Relaxed structures: Ibam SiS2(010) on Pna21 BiInO3(100)

3 cells of SiS2(010) on 2 of BiInO3(100), with [100] along [010]; the film is strained by +0.7% and +0.4% in the plane and −0.7% along its normal. The learned potential PET-MAD placed the film on the substrate, for up to three pairs of terminations. DFT then relaxed up to 6 Å on each side of the interface, with the rest of the substrate held and the rest of the film rigid, and the same atoms of each slab alone.

The interface (28 Bi, 28 In, 84 O, 48 S and 24 Si atoms), relaxed in r2SCAN+rVV10:
212
Lattice="5.6183 0 0 0 16.645 0 0 0 51.84" pbc="T T F"
O 3.833 5.842 6.53
O 3.833 14.164 6.53
O 3.938 1.858 6.601
O 3.938 10.18 6.601
Bi 3.04 0.002 7.061
Bi 3.04 8.324 7.061
O 0.732 3.949 7.228
O 0.732 12.272 7.228
In 0.024 2.031 7.723
Bi 2.853 4.308 7.719
In 5.562 5.933 7.652
In 0.024 10.354 7.723
Bi 2.853 12.631 7.719
In 5.562 14.255 7.652
O 4.978 8.033 7.915
O 4.978 16.356 7.915
O 1.873 6.187 8.494
O 1.873 14.51 8.494
O 1.795 1.15 8.616
O 1.795 9.472 8.616
O 4.517 5.354 9.415
O 4.517 13.676 9.415
O 4.769 1.953 9.676
O 4.769 10.275 9.676
O 2.126 3.852 10.215
Bi 5.581 8.252 10.226
O 2.126 12.175 10.215
Bi 5.581 16.575 10.226
In 2.781 1.85 10.491
In 2.779 5.98 10.531
In 2.781 10.172 10.491
In 2.779 14.302 10.531
O 3.441 8.021 10.81
O 3.441 16.343 10.81
Bi 5.614 4.11 10.941
Bi 5.614 12.433 10.941
O 0.9 6.107 11.534
O 0.9 14.429 11.534
O 1.094 1.204 11.769
O 1.094 9.527 11.769
O 3.903 5.366 12.297
O 3.903 13.688 12.297
O 3.706 1.941 12.546
O 3.706 10.264 12.546
O 0.643 3.872 13.248
Bi 2.816 8.309 13.176
O 0.643 12.195 13.248
Bi 2.816 16.632 13.176
In 0.002 1.856 13.527
In 5.616 6.017 13.525
In 0.002 10.178 13.527
In 5.616 14.339 13.525
O 4.975 8.034 13.804
O 4.975 16.356 13.804
Bi 2.802 4.148 13.877
Bi 2.802 12.47 13.877
O 1.912 6.102 14.507
O 1.912 14.425 14.507
O 1.715 1.204 14.755
O 1.715 9.527 14.755
O 4.524 5.366 15.283
O 4.524 13.688 15.283
O 4.721 1.941 15.531
O 4.721 10.264 15.531
O 2.166 3.872 16.234
Bi 5.611 8.309 16.162
O 2.166 12.195 16.234
Bi 5.611 16.632 16.162
In 2.807 1.856 16.513
In 2.811 6.017 16.511
In 2.807 10.178 16.513
In 2.811 14.339 16.511
O 3.452 8.034 16.79
O 3.452 16.356 16.79
Bi 0.007 4.148 16.863
Bi 0.007 12.47 16.863
O 0.897 6.102 17.493
O 0.897 14.425 17.493
O 1.094 1.204 17.741
O 1.094 9.527 17.741
O 3.903 5.366 18.269
O 3.903 13.688 18.269
O 3.706 1.941 18.517
O 3.706 10.264 18.517
Bi 2.816 8.309 19.147
Bi 2.816 16.632 19.147
O 0.643 3.872 19.22
O 0.643 12.195 19.22
In 0.002 1.856 19.499
In 5.616 6.017 19.497
In 0.002 10.178 19.499
In 5.616 14.339 19.497
Bi 2.802 4.148 19.848
O 4.975 8.034 19.776
Bi 2.802 12.47 19.848
O 4.975 16.356 19.776
O 1.912 6.102 20.478
O 1.912 14.425 20.478
O 1.715 1.204 20.727
O 1.715 9.527 20.727
O 4.524 5.366 21.255
O 4.524 13.688 21.255
O 4.723 1.945 21.484
O 4.709 10.263 21.487
Bi 5.604 8.286 22.092
Bi 0.012 16.61 22.085
O 2.171 3.867 22.227
O 2.181 12.191 22.224
In 2.847 1.825 22.491
In 2.824 6.019 22.521
In 2.822 10.152 22.487
In 2.837 14.346 22.511
Bi 0.037 4.09 22.794
O 3.473 8.028 22.803
Bi 0.027 12.429 22.785
O 3.5 16.338 22.786
O 0.865 14.424 23.344
O 0.845 6.108 23.375
O 1.117 1.2 23.602
O 1.078 9.544 23.62
O 3.889 13.611 24.343
O 3.802 5.335 24.401
O 3.805 2.011 24.492
O 3.72 10.357 24.527
O 0.636 3.854 25.097
O 0.65 12.227 25.156
Bi 2.827 0.115 25.274
In 5.562 6.181 25.316
Bi 2.732 8.453 25.274
In 0.036 14.492 25.305
In 0.095 1.759 25.378
In 0.025 10.111 25.391
O 4.847 8.115 25.78
O 4.955 16.407 25.794
Bi 2.576 4.162 25.928
Bi 2.651 12.507 25.882
O 1.854 14.424 26.29
O 1.85 1.624 26.478
O 1.62 5.99 26.464
O 1.739 9.925 26.512
S 5.602 13.701 28.541
S 5.587 2.486 28.607
S 3.754 10.673 28.643
S 3.625 5.468 28.802
S 3.168 16.391 28.779
S 0.587 8.022 28.873
Si 4.427 1.131 29.804
Si 4.696 12.21 29.777
Si 4.434 15.005 29.788
Si 4.629 3.922 29.868
Si 4.998 9.443 29.891
Si 4.947 6.702 29.962
S 0.41 11.001 30.934
S 3.422 13.498 30.922
S 0.014 16.384 30.894
S 3.391 2.584 30.985
S 0.335 5.143 31.022
S 3.814 8.121 31.084
S 0.747 2.515 33.5
S 3.087 5.29 33.501
S 0.747 8.064 33.5
S 3.087 10.838 33.501
S 0.747 13.612 33.5
S 3.087 16.387 33.501
Si 1.916 1.128 34.622
Si 1.915 3.903 34.622
Si 1.916 6.676 34.622
Si 1.915 9.451 34.622
Si 1.916 12.224 34.622
Si 1.915 15 34.622
S 3.082 2.517 35.746
S 0.746 5.29 35.743
S 3.082 8.065 35.746
S 0.746 10.839 35.743
S 3.082 13.613 35.746
S 0.746 16.387 35.743
S 0.278 2.516 38.216
S 3.556 5.29 38.216
S 0.278 8.064 38.216
S 3.556 10.838 38.216
S 0.278 13.613 38.216
S 3.556 16.386 38.216
Si 4.725 1.129 39.337
Si 4.725 3.902 39.338
Si 4.725 6.677 39.337
Si 4.725 9.45 39.338
Si 4.725 12.226 39.337
Si 4.725 14.998 39.338
S 3.555 2.516 40.458
S 0.273 5.291 40.462
S 3.555 8.064 40.458
S 0.273 10.839 40.462
S 3.555 13.613 40.458
S 0.273 16.387 40.462
S 0.758 2.514 43.009
S 3.071 5.289 43.006
S 0.758 8.062 43.009
S 3.071 10.837 43.006
S 0.758 13.611 43.009
S 3.071 16.386 43.006
Si 1.917 1.127 44.144
Si 1.914 3.903 44.142
Si 1.917 6.676 44.144
Si 1.914 9.451 44.142
Si 1.917 12.224 44.144
Si 1.914 15 44.142
S 3.062 2.517 45.29
S 0.77 5.289 45.292
S 3.062 8.066 45.29
S 0.77 10.838 45.292
S 3.062 13.614 45.29
S 0.77 16.386 45.292

The strained slab of Ibam SiS2(010) alone (48 S and 24 Si atoms), relaxed in r2SCAN+rVV10:
72
Lattice="5.6183 0 0 0 16.645 0 0 0 30.24" pbc="T T F"
S 0.247 2.507 6.808
S 3.572 5.279 6.805
S 0.245 8.055 6.807
S 3.572 10.829 6.806
S 0.246 13.603 6.809
S 3.574 16.377 6.806
Si 4.719 1.118 7.955
Si 4.717 3.893 7.956
Si 4.717 6.666 7.954
Si 4.715 9.442 7.955
Si 4.718 12.214 7.955
Si 4.717 14.989 7.956
S 3.56 2.505 9.09
S 0.256 5.28 9.091
S 3.558 8.054 9.089
S 0.256 10.828 9.092
S 3.56 13.602 9.09
S 0.257 16.377 9.092
S 0.737 2.506 11.644
S 3.077 5.28 11.644
S 0.737 8.054 11.644
S 3.077 10.829 11.644
S 0.737 13.603 11.644
S 3.077 16.377 11.644
Si 1.907 1.118 12.766
Si 1.906 3.894 12.765
Si 1.907 6.666 12.766
Si 1.906 9.442 12.765
Si 1.907 12.215 12.766
Si 1.906 14.99 12.765
S 3.073 2.507 13.889
S 0.736 5.281 13.886
S 3.073 8.056 13.889
S 0.736 10.829 13.886
S 3.073 13.604 13.889
S 0.736 16.377 13.886
S 0.268 2.506 16.36
S 3.546 5.28 16.359
S 0.268 8.055 16.36
S 3.546 10.828 16.359
S 0.268 13.603 16.36
S 3.546 16.377 16.359
Si 4.715 1.119 17.481
Si 4.716 3.892 17.481
Si 4.715 6.668 17.481
Si 4.716 9.441 17.481
Si 4.715 12.216 17.481
Si 4.716 14.989 17.481
S 3.545 2.507 18.601
S 0.264 5.281 18.605
S 3.545 8.055 18.601
S 0.264 10.83 18.605
S 3.545 13.603 18.601
S 0.264 16.378 18.605
S 3.062 5.28 21.15
S 3.062 10.828 21.15
S 3.062 16.376 21.15
S 0.748 2.505 21.152
S 0.748 8.053 21.152
S 0.748 13.601 21.152
Si 1.907 1.118 22.287
Si 1.904 3.894 22.285
Si 1.907 6.666 22.287
Si 1.904 9.442 22.285
Si 1.907 12.214 22.287
Si 1.904 14.99 22.285
S 3.053 2.508 23.433
S 0.76 5.28 23.435
S 3.053 8.056 23.433
S 0.76 10.828 23.435
S 3.053 13.604 23.433
S 0.76 16.377 23.435
